Orthorhombic IrCuN4 from first principles

This crystal was modelled from IrCuO4 (Cmmm; itself a constructed crystal) by replacing O by N.

Structure relaxed by r2SCAN in our DFT code. Relaxed separately: the hybrid HSE06 (our DFT code), PBEsol (our DFT code) and the machine-learned potential SevenNet-l3i5.

Computing times, on virtual CPUs of a shared AMD EPYC server
Method | k-points | One run
r2SCAN (our DFT code) | 9×9×13 | 38 s on 1 CPU
r2SCAN (VASP) | 9×9×13 | not given
PBEsol (our DFT code) | 9×9×13 | 32 s on 1 CPU
r2SCAN+rVV10 (our DFT code) | 9×9×13 | 30 s on 1 CPU
HISS (our DFT code) | 7×7×11 | 31 s on 4 CPUs
HSE06 (our DFT code) | 7×7×11 | 27 s on 4 CPUs
SevenNet-l3i5 | n/a | under 1 s on 1 CPU
PBEsol+DMFT (w2dynamics) | 12×8×8 | not given
One run is the wall time to compute the 6-atom cell from scratch, at fixed geometry with those k-points, plus any analysis of its bands, orbitals and charges, which differs between methods. DMFT's k-points and times are for primitive cells, which can have fewer atoms, and one run covers its bands and all the iterations of its loop.

A machine-learned potential finds that this structure, once disturbed, distorts and gains at least 933 meV per atom. HSE06 tends to make a metal's bands too wide and its moments too large, so a GGA is often nearer to measurement. The density of states is a broadened average over interpolated bands, and can be 20% or more from the value at the Fermi level itself.

Property | Method and value
Formation energy (eV/atom) | r2SCAN gives 1.418, HSE06 gives 1.872, PBEsol gives 1.305, SevenNet-l3i5 gives 1.314
Volume per atom (Å³) | r2SCAN gives 10.15, HSE06 gives 10.06, PBEsol gives 10.04, SevenNet-l3i5 gives 10.53
Bulk modulus (GPa) | SevenNet-l3i5 gives 165
Density of states at E_F (states/eV per atom) | r2SCAN gives 0.63, HSE06 gives 0.42, PBEsol gives 0.66
Highest phonon at Γ (cm⁻¹) | PBEsol gives 784, SevenNet-l3i5 gives 695

It has no band gap in r2SCAN, and the states at the Fermi level are mainly N p. It has none in HISS or HSE06 either. Dynamical mean-field theory (PBEsol+DMFT in w2dynamics; U = 9.4 eV and J = 0.98 eV on Cu d; a static U of 6 eV on N p) describes the paramagnet at 600 K. Such results depend on U and J, and some true Mott insulators stay metals. The paramagnet is a Fermi liquid. It has a mass enhancement of 1.0 and no large unscreened d moment.

At 0 K, PBEsol finds it unstable, with imaginary vibration at the zone centre (down to 56i cm⁻¹). In r2SCAN it is unstable against its elements.

The crystal is orthorhombic (Cmmm). Its primitive cell in fractional coordinates:
a, b, c = 4.46, 4.46, 3.062 Å; α, β, γ = 90°, 90°, 90.12°
N 0.1996 0.1996 0.5
N 0.8004 0.8004 0.5
N 0.6994 0.3006 0
N 0.3006 0.6994 0
Cu 0 0 0
Ir 0.5 0.5 0.5